Relaxed structures from a DFT study of the fcc Rh(111) / 4 atomic planes of Mo2N (fcc metal with ordered N in half of its octahedral holes)(001) / fcc Rh(111) junction

They can include metastable forms and reference structures, such as a clean host or a free molecule. Learned potentials proposed many of the starting structures, and made any amorphous part.

The stack (Mo40N20Rh150), relaxed in r2SCAN under constraints:
210
Lattice="9.6313 0 0 0.2485 9.6265 0 0 0 42" pbc="T T F"
Rh 8.121 0.405 6.5
Rh 1.075 1.047 6.5
Rh 3.66 1.689 6.5
Rh 6.245 2.331 6.5
Rh 8.829 2.972 6.5
Rh 1.783 3.614 6.5
Rh 4.368 4.256 6.5
Rh 6.953 4.898 6.5
Rh 9.538 5.54 6.5
Rh 2.491 6.181 6.5
Rh 5.076 6.823 6.5
Rh 7.661 7.465 6.5
Rh 0.615 8.107 6.5
Rh 3.2 8.748 6.5
Rh 5.785 9.39 6.5
Rh 4.054 0.196 8.702
Rh 6.639 0.838 8.702
Rh 9.223 1.48 8.702
Rh 2.177 2.121 8.702
Rh 4.762 2.763 8.702
Rh 7.347 3.405 8.702
Rh 0.301 4.047 8.702
Rh 2.885 4.688 8.702
Rh 5.47 5.33 8.702
Rh 8.055 5.972 8.702
Rh 1.009 6.614 8.702
Rh 3.594 7.255 8.702
Rh 6.179 7.897 8.702
Rh 8.764 8.539 8.702
Rh 1.717 9.181 8.702
Rh 5.868 3.843 10.85
Rh 2.568 0.618 10.884
Rh 5.158 1.266 10.882
Rh 7.744 1.912 10.868
Rh 0.697 2.555 10.857
Rh 3.281 3.199 10.85
Rh 8.452 4.49 10.865
Rh 1.407 5.13 10.878
Rh 3.991 5.776 10.895
Rh 6.575 6.413 10.898
Rh 9.164 7.048 10.888
Rh 2.116 7.685 10.896
Rh 4.696 8.322 10.9
Rh 7.275 8.964 10.885
Rh 9.859 9.605 10.883
Rh 3.672 1.71 13.043
Rh 1.812 3.632 13.048
Rh 4.401 4.263 13.043
Rh 8.12 0.424 13.068
Rh 1.069 1.062 13.057
Rh 6.262 2.352 13.056
Rh 8.863 2.993 13.055
Rh 6.953 4.907 13.06
Rh 9.552 5.563 13.081
Rh 2.504 6.204 13.13
Rh 7.671 7.487 13.112
Rh 0.63 8.114 13.113
Rh 3.217 8.748 13.111
Rh 5.803 9.394 13.104
Rh 5.087 6.848 13.17
Rh 2.185 2.118 15.243
Rh 2.937 4.697 15.231
Rh 8.085 5.968 15.237
Rh 4.069 0.206 15.259
Rh 6.642 0.87 15.287
Rh 9.196 1.506 15.307
Rh 4.77 2.797 15.321
Rh 7.401 3.441 15.297
Rh 0.345 4.065 15.253
Rh 5.491 5.328 15.3
Rh 8.741 8.528 15.346
Rh 1.712 9.161 15.276
Rh 1.013 6.604 15.556
Rh 6.183 7.915 15.643
Rh 3.593 7.277 15.713
Mo 0.679 1.136 17.389
Mo 3.505 2.043 17.478
Mo 6.319 2.896 17.496
Mo 2.344 4.885 17.539
Mo 8.508 6.955 17.494
Mo 7.324 0.088 17.6
Mo 4.679 8.764 17.567
Mo 9.195 3.988 17.676
Mo 5.605 5.918 17.688
Mo 1.764 7.938 17.665
N 2.54 0.194 17.829
N 7.39 4.98 17.83
N 5.365 1.075 17.892
N 1.57 2.99 17.851
N 9.486 8.848 17.852
Mo 8.323 2.082 19.36
Mo 4.478 4.047 19.37
Mo 0.66 5.913 19.433
Mo 6.51 7.83 19.425
Mo 3.574 6.875 19.469
N 0.542 1.096 19.692
N 6.378 3.024 19.653
N 2.577 4.947 19.689
N 8.409 6.887 19.651
N 4.612 8.797 19.731
Mo 2.427 0.107 19.807
Mo 7.381 4.941 19.849
Mo 5.387 1.098 19.886
Mo 1.534 3.03 19.864
Mo 9.458 8.798 19.888
Mo 5.511 5.909 21.355
Mo 1.681 7.823 21.439
Mo 3.501 2.098 21.485
N 8.283 2.069 21.462
N 4.474 4.029 21.548
N 6.494 7.828 21.547
Mo 7.304 0.167 21.596
Mo 9.295 3.942 21.559
N 0.699 5.914 21.567
Mo 0.572 1.067 21.834
Mo 6.376 3.034 21.798
Mo 2.539 4.903 21.826
Mo 8.404 6.867 21.781
Mo 4.627 8.847 21.849
N 2.488 0.151 21.898
N 5.497 5.947 23.366
N 1.678 7.756 23.449
Mo 5.327 1.129 23.522
N 3.494 2.071 23.533
Mo 8.231 2.012 23.606
Mo 1.683 3.08 23.56
Mo 7.353 5.014 23.561
Mo 9.447 8.725 23.572
N 7.273 0.142 23.723
N 9.29 3.921 23.667
Mo 4.53 4.089 23.733
Mo 0.599 5.833 23.69
Mo 3.609 6.876 23.704
Mo 6.538 7.855 23.661
Mo 2.595 9.589 23.887
Rh 6.334 3.882 25.798
Rh 8.93 4.554 25.768
Rh 1.908 5.193 25.827
Rh 7.043 6.477 25.844
Rh 5.156 8.395 25.783
Rh 7.756 9.034 25.783
Rh 0.479 0.06 25.892
Rh 4.455 5.822 25.92
Rh 9.649 7.152 25.863
Rh 5.623 1.355 26.005
Rh 8.218 1.981 26.039
Rh 1.165 2.608 25.988
Rh 3.74 3.245 25.987
Rh 2.616 7.789 25.963
Rh 3.065 0.721 26.084
Rh 7.458 4.969 28.093
Rh 0.406 5.612 28.091
Rh 2.989 6.245 28.149
Rh 5.572 6.902 28.102
Rh 8.146 7.551 28.084
Rh 1.095 8.184 28.132
Rh 6.278 9.465 28.129
Rh 8.615 0.48 28.169
Rh 1.571 1.128 28.202
Rh 4.179 1.785 28.234
Rh 6.742 2.428 28.177
Rh 9.325 3.067 28.189
Rh 2.264 3.7 28.159
Rh 4.873 4.324 28.153
Rh 3.693 8.82 28.187
Rh 5.971 5.415 30.323
Rh 8.552 6.053 30.315
Rh 1.5 6.695 30.33
Rh 4.091 7.331 30.347
Rh 6.676 7.972 30.334
Rh 9.248 8.611 30.349
Rh 4.549 0.265 30.367
Rh 7.131 0.91 30.361
Rh 0.083 1.559 30.366
Rh 2.674 2.203 30.379
Rh 5.267 2.848 30.389
Rh 7.846 3.496 30.368
Rh 0.795 4.136 30.36
Rh 3.385 4.771 30.353
Rh 2.204 9.254 30.369
Rh 0.481 0.069 32.532
Rh 3.066 0.71 32.532
Rh 5.651 1.352 32.532
Rh 8.236 1.994 32.532
Rh 1.19 2.636 32.532
Rh 3.775 3.277 32.532
Rh 6.36 3.919 32.532
Rh 8.944 4.561 32.532
Rh 1.898 5.203 32.532
Rh 4.483 5.844 32.532
Rh 7.068 6.486 32.532
Rh 9.653 7.128 32.532
Rh 2.606 7.77 32.532
Rh 5.191 8.411 32.532
Rh 7.776 9.053 32.532
Rh 8.63 0.501 34.734
Rh 1.584 1.143 34.734
Rh 4.169 1.784 34.734
Rh 6.754 2.426 34.734
Rh 9.338 3.068 34.734
Rh 2.292 3.71 34.734
Rh 4.877 4.351 34.734
Rh 7.462 4.993 34.734
Rh 0.416 5.635 34.734
Rh 3 6.277 34.734
Rh 5.585 6.918 34.734
Rh 8.17 7.56 34.734
Rh 1.124 8.202 34.734
Rh 3.709 8.844 34.734
Rh 6.294 9.486 34.734

The stack (Mo40N20Rh149), relaxed in r2SCAN under constraints:
209
Lattice="9.6313 0 0 0.2485 9.6265 0 0 0 42" pbc="T T F"
Rh 8.121 0.405 6.5
Rh 1.075 1.047 6.5
Rh 3.66 1.689 6.5
Rh 6.245 2.331 6.5
Rh 8.829 2.972 6.5
Rh 1.783 3.614 6.5
Rh 4.368 4.256 6.5
Rh 6.953 4.898 6.5
Rh 9.538 5.54 6.5
Rh 2.491 6.181 6.5
Rh 5.076 6.823 6.5
Rh 7.661 7.465 6.5
Rh 0.615 8.107 6.5
Rh 3.2 8.748 6.5
Rh 5.785 9.39 6.5
Rh 4.054 0.196 8.702
Rh 6.639 0.838 8.702
Rh 9.223 1.48 8.702
Rh 2.177 2.121 8.702
Rh 4.762 2.763 8.702
Rh 7.347 3.405 8.702
Rh 0.301 4.047 8.702
Rh 2.885 4.688 8.702
Rh 5.47 5.33 8.702
Rh 8.055 5.972 8.702
Rh 1.009 6.614 8.702
Rh 3.594 7.255 8.702
Rh 6.179 7.897 8.702
Rh 8.764 8.539 8.702
Rh 1.717 9.181 8.702
Rh 2.566 0.626 10.843
Rh 5.156 1.274 10.858
Rh 7.745 1.917 10.87
Rh 0.698 2.566 10.875
Rh 3.281 3.209 10.871
Rh 5.873 3.845 10.873
Rh 8.459 4.488 10.89
Rh 1.4 5.125 10.9
Rh 3.987 5.765 10.891
Rh 6.575 6.401 10.906
Rh 9.155 7.044 10.914
Rh 2.108 7.683 10.899
Rh 4.695 8.327 10.875
Rh 7.284 8.964 10.868
Rh 9.865 9.605 10.858
Rh 8.137 0.409 13.037
Rh 1.094 1.048 13.04
Rh 3.656 1.697 13.011
Rh 6.253 2.351 13.047
Rh 8.839 2.997 13.075
Rh 1.799 3.635 13.11
Rh 4.386 4.277 13.069
Rh 6.976 4.913 13.119
Rh 2.504 6.197 13.12
Rh 5.088 6.847 13.091
Rh 7.669 7.486 13.132
Rh 0.62 8.131 13.116
Rh 3.209 8.772 13.06
Rh 5.817 9.397 13.061
Rh 9.557 5.545 13.15
Rh 4.097 0.232 15.213
Rh 6.665 0.863 15.224
Rh 9.255 1.498 15.175
Rh 2.198 2.116 15.236
Rh 4.767 2.761 15.203
Rh 5.457 5.299 15.32
Rh 3.622 7.276 15.302
Rh 7.34 3.405 15.402
Rh 2.907 4.705 15.436
Rh 8.055 5.952 15.372
Rh 1.033 6.632 15.363
Rh 6.165 7.907 15.396
Rh 8.776 8.549 15.429
Rh 1.743 9.219 15.372
Rh 0.309 4.079 15.472
Mo 3.538 9.1 17.437
Mo 5.454 3.53 17.461
Mo 4.509 6.313 17.548
Mo 7.471 7.325 17.543
N 8.426 9.229 17.456
Mo 9.122 1.469 17.601
N 0.563 3.397 17.559
Mo 1.557 5.321 17.554
Mo 0.746 8.173 17.642
Mo 6.169 0.532 17.672
N 4.366 1.509 17.743
Mo 2.557 2.497 17.671
Mo 8.284 4.456 17.662
N 6.405 5.394 17.829
N 2.602 7.24 17.825
Mo 1.459 0.546 19.355
Mo 7.282 2.476 19.385
Mo 3.457 4.346 19.38
Mo 9.311 6.313 19.432
Mo 5.535 8.28 19.358
N 5.372 3.452 19.626
N 3.623 9.212 19.578
Mo 8.459 9.238 19.578
N 9.21 1.524 19.723
Mo 0.585 3.436 19.661
N 1.61 5.36 19.672
N 7.404 7.284 19.652
Mo 4.38 1.524 19.781
Mo 6.411 5.36 19.835
Mo 2.589 7.294 19.834
Mo 6.273 0.557 21.295
Mo 8.298 4.392 21.348
Mo 0.732 8.252 21.317
N 1.453 0.556 21.468
Mo 2.49 2.469 21.544
N 7.307 2.466 21.509
N 3.488 4.399 21.519
N 5.527 8.257 21.474
Mo 4.481 6.314 21.617
N 9.313 6.332 21.556
Mo 3.636 9.247 21.705
Mo 9.233 1.563 21.797
Mo 5.392 3.451 21.764
Mo 1.583 5.376 21.783
Mo 7.406 7.265 21.765
N 6.286 0.513 23.295
N 0.719 8.309 23.33
N 8.306 4.418 23.383
Mo 6.497 5.363 23.438
Mo 4.454 1.472 23.493
Mo 0.468 3.442 23.498
Mo 2.577 7.381 23.511
Mo 1.539 0.64 23.58
Mo 3.426 4.476 23.587
Mo 5.501 8.234 23.583
Mo 8.422 9.193 23.563
Mo 7.244 2.39 23.65
N 2.5 2.535 23.661
N 4.509 6.263 23.746
Mo 9.41 6.45 23.697
Rh 0.308 1.263 25.732
Rh 2.918 1.947 25.661
Rh 5.508 2.542 25.722
Rh 1.706 6.352 25.75
Rh 4.278 6.992 25.68
Rh 6.903 7.659 25.682
Rh 2.415 8.956 25.749
Rh 4.76 0 25.756
Rh 7.375 0.649 25.785
Rh 9.451 8.311 25.801
Rh 8.103 3.182 25.854
Rh 1.063 3.86 25.882
Rh 6.15 5.071 25.888
Rh 8.715 5.712 25.915
Rh 3.281 0.41 27.958
Rh 5.86 1.037 27.983
Rh 8.45 1.682 28.032
Rh 1.417 2.333 27.993
Rh 3.988 2.982 27.955
Rh 6.579 3.601 28.034
Rh 2.156 4.898 28.011
Rh 4.677 5.527 28.001
Rh 7.257 6.186 28.038
Rh 0.246 6.808 28.037
Rh 2.828 7.436 27.975
Rh 5.41 8.087 27.965
Rh 7.996 8.726 28.001
Rh 0.953 9.384 27.986
Rh 9.193 4.255 28.077
Rh 8.851 0.191 30.198
Rh 1.81 0.832 30.194
Rh 4.381 1.476 30.191
Rh 6.963 2.111 30.217
Rh 9.56 2.748 30.223
Rh 2.517 3.394 30.204
Rh 5.091 4.041 30.207
Rh 7.681 4.677 30.225
Rh 0.65 5.326 30.234
Rh 3.227 5.974 30.222
Rh 5.798 6.609 30.216
Rh 8.391 7.252 30.216
Rh 1.347 7.897 30.197
Rh 3.931 8.535 30.178
Rh 6.513 9.175 30.184
Rh 7.369 0.625 32.385
Rh 0.323 1.266 32.385
Rh 2.908 1.908 32.385
Rh 5.493 2.55 32.385
Rh 8.078 3.192 32.385
Rh 1.031 3.833 32.385
Rh 3.616 4.475 32.385
Rh 6.201 5.117 32.385
Rh 8.786 5.759 32.385
Rh 1.74 6.4 32.385
Rh 4.324 7.042 32.385
Rh 6.909 7.684 32.385
Rh 9.494 8.326 32.385
Rh 2.448 8.968 32.385
Rh 5.033 9.609 32.385
Rh 3.302 0.415 34.586
Rh 5.887 1.057 34.586
Rh 8.472 1.699 34.586
Rh 1.425 2.34 34.586
Rh 4.01 2.982 34.586
Rh 6.595 3.624 34.586
Rh 9.18 4.266 34.586
Rh 2.134 4.908 34.586
Rh 4.718 5.549 34.586
Rh 7.303 6.191 34.586
Rh 0.257 6.833 34.586
Rh 2.842 7.475 34.586
Rh 5.427 8.116 34.586
Rh 8.012 8.758 34.586
Rh 0.965 9.4 34.586

One of the parted halves (Mo40N20Rh75), relaxed in r2SCAN with the first 30 atoms held:
135
Lattice="9.6313 0 0 0.2485 9.6265 0 0 0 42" pbc="T T F"
Rh 8.121 0.405 6.5
Rh 1.075 1.047 6.5
Rh 3.66 1.689 6.5
Rh 6.245 2.331 6.5
Rh 8.829 2.972 6.5
Rh 1.783 3.614 6.5
Rh 4.368 4.256 6.5
Rh 6.953 4.898 6.5
Rh 9.538 5.54 6.5
Rh 2.491 6.181 6.5
Rh 5.076 6.823 6.5
Rh 7.661 7.465 6.5
Rh 0.615 8.107 6.5
Rh 3.2 8.748 6.5
Rh 5.785 9.39 6.5
Rh 4.054 0.196 8.702
Rh 6.639 0.838 8.702
Rh 9.223 1.48 8.702
Rh 2.177 2.121 8.702
Rh 4.762 2.763 8.702
Rh 7.347 3.405 8.702
Rh 0.301 4.047 8.702
Rh 2.885 4.688 8.702
Rh 5.47 5.33 8.702
Rh 8.055 5.972 8.702
Rh 1.009 6.614 8.702
Rh 3.594 7.255 8.702
Rh 6.179 7.897 8.702
Rh 8.764 8.539 8.702
Rh 1.717 9.181 8.702
Rh 7.276 8.967 10.845
Rh 2.575 0.632 10.87
Rh 5.159 1.281 10.875
Rh 7.743 1.925 10.87
Rh 0.703 2.562 10.871
Rh 3.288 3.205 10.889
Rh 5.862 3.842 10.898
Rh 8.449 4.483 10.892
Rh 1.404 5.119 10.908
Rh 3.985 5.76 10.915
Rh 6.569 6.399 10.901
Rh 9.155 7.042 10.878
Rh 2.114 7.679 10.868
Rh 4.694 8.321 10.859
Rh 9.865 9.616 10.859
Rh 8.117 0.412 13.011
Rh 1.082 1.067 13.044
Rh 3.214 8.751 13.038
Rh 5.801 9.391 13.042
Rh 3.67 1.713 13.07
Rh 6.262 2.349 13.106
Rh 8.851 2.994 13.068
Rh 1.805 3.63 13.117
Rh 4.389 4.262 13.145
Rh 6.968 4.914 13.121
Rh 9.549 5.564 13.104
Rh 2.5 6.203 13.133
Rh 5.082 6.848 13.118
Rh 7.671 7.485 13.065
Rh 0.648 8.114 13.063
Rh 4.083 0.214 15.178
Rh 6.663 0.827 15.235
Rh 9.225 1.478 15.204
Rh 8.809 8.576 15.212
Rh 1.744 9.209 15.23
Rh 0.29 4.017 15.335
Rh 8.09 5.991 15.324
Rh 2.171 2.126 15.382
Rh 7.37 3.418 15.414
Rh 2.889 4.669 15.36
Rh 5.496 5.347 15.357
Rh 1.001 6.625 15.399
Rh 3.613 7.267 15.432
Rh 6.209 7.934 15.373
Rh 4.773 2.795 15.451
Mo 8.032 7.816 17.445
Mo 0.318 2.218 17.455
Mo 6.023 4.021 17.536
Mo 2.333 6.026 17.53
N 3.284 7.934 17.504
Mo 4.014 0.189 17.597
N 5.059 2.094 17.555
Mo 8.994 5.02 17.61
Mo 5.224 6.886 17.649
Mo 7.038 1.185 17.692
Mo 3.137 3.153 17.659
Mo 1.292 8.855 17.678
N 8.861 0.207 17.758
N 1.267 4.09 17.837
N 7.084 5.949 17.83
Mo 2.136 1.157 19.34
Mo 7.968 3.081 19.34
Mo 0.383 6.962 19.337
Mo 6.201 8.877 19.334
Mo 4.175 5.023 19.372
N 0.243 2.13 19.609
Mo 5.043 2.124 19.647
N 6.079 4.064 19.646
N 2.268 5.978 19.64
Mo 3.31 7.921 19.62
N 8.103 7.911 19.599
N 4.052 0.208 19.715
Mo 8.863 0.208 19.79
Mo 1.275 4.049 19.843
Mo 7.074 5.993 19.839
N 2.152 1.16 21.481
N 7.969 3.084 21.471
N 4.173 5.022 21.496
N 0.377 6.956 21.469
N 6.192 8.875 21.477
Mo 6.965 1.155 21.601
Mo 3.148 3.094 21.613
Mo 8.99 5.022 21.61
Mo 5.204 6.948 21.61
Mo 1.376 8.888 21.603
Mo 0.246 2.131 21.743
Mo 8.102 7.911 21.738
Mo 4.055 0.218 21.798
Mo 6.073 4.051 21.764
Mo 2.274 5.99 21.763
Mo 8.867 0.207 23.379
Mo 5.073 2.127 23.397
Mo 1.268 4.074 23.371
Mo 7.081 5.973 23.372
Mo 3.274 7.914 23.394
Mo 2.157 1.189 23.49
Mo 7.986 3.097 23.476
Mo 4.173 5.027 23.492
Mo 0.369 6.951 23.475
Mo 6.195 8.861 23.487
N 6.97 1.17 23.753
N 3.161 3.108 23.769
N 8.992 5.024 23.76
N 5.191 6.942 23.766
N 1.382 8.878 23.754

One of the parted halves (Rh75), relaxed in r2SCAN with the first 30 atoms held:
75
Lattice="9.6313 0 0 0.2485 9.6265 0 0 0 42" pbc="T T F"
Rh 3.447 0.497 32.452
Rh 6.032 1.139 32.452
Rh 8.617 1.781 32.452
Rh 1.571 2.423 32.452
Rh 4.156 3.064 32.452
Rh 6.741 3.706 32.452
Rh 9.326 4.348 32.452
Rh 2.279 4.99 32.452
Rh 4.864 5.631 32.452
Rh 7.449 6.273 32.452
Rh 0.403 6.915 32.452
Rh 2.988 7.557 32.452
Rh 5.572 8.198 32.452
Rh 8.157 8.84 32.452
Rh 1.111 9.482 32.452
Rh 4.93 0.065 34.654
Rh 7.515 0.707 34.654
Rh 0.469 1.348 34.654
Rh 3.053 1.99 34.654
Rh 5.638 2.632 34.654
Rh 8.223 3.274 34.654
Rh 1.177 3.915 34.654
Rh 3.762 4.557 34.654
Rh 6.347 5.199 34.654
Rh 8.932 5.841 34.654
Rh 1.885 6.483 34.654
Rh 4.47 7.124 34.654
Rh 7.055 7.766 34.654
Rh 9.64 8.408 34.654
Rh 2.594 9.05 34.654
Rh 3.466 0.513 25.902
Rh 6.051 1.155 25.902
Rh 8.636 1.797 25.903
Rh 1.589 2.438 25.903
Rh 4.174 3.08 25.902
Rh 6.759 3.722 25.902
Rh 9.344 4.364 25.903
Rh 2.298 5.006 25.902
Rh 4.883 5.647 25.902
Rh 7.467 6.289 25.903
Rh 0.421 6.931 25.902
Rh 3.006 7.573 25.903
Rh 5.591 8.215 25.903
Rh 8.176 8.856 25.903
Rh 1.129 9.498 25.903
Rh 4.946 0.082 28.062
Rh 7.531 0.723 28.062
Rh 0.484 1.365 28.062
Rh 3.069 2.007 28.062
Rh 5.654 2.649 28.062
Rh 8.239 3.29 28.062
Rh 1.193 3.932 28.062
Rh 3.778 4.574 28.062
Rh 6.362 5.216 28.062
Rh 8.947 5.857 28.062
Rh 1.901 6.499 28.062
Rh 4.486 7.141 28.062
Rh 7.071 7.783 28.062
Rh 9.656 8.424 28.062
Rh 2.609 9.066 28.062
Rh 9.012 0.289 30.26
Rh 1.966 0.931 30.26
Rh 4.551 1.573 30.26
Rh 7.136 2.215 30.26
Rh 0.089 2.856 30.26
Rh 2.674 3.498 30.26
Rh 5.259 4.14 30.26
Rh 7.844 4.782 30.26
Rh 0.798 5.423 30.26
Rh 3.383 6.065 30.26
Rh 5.968 6.707 30.26
Rh 8.553 7.349 30.26
Rh 1.506 7.99 30.26
Rh 4.091 8.632 30.26
Rh 6.676 9.274 30.26
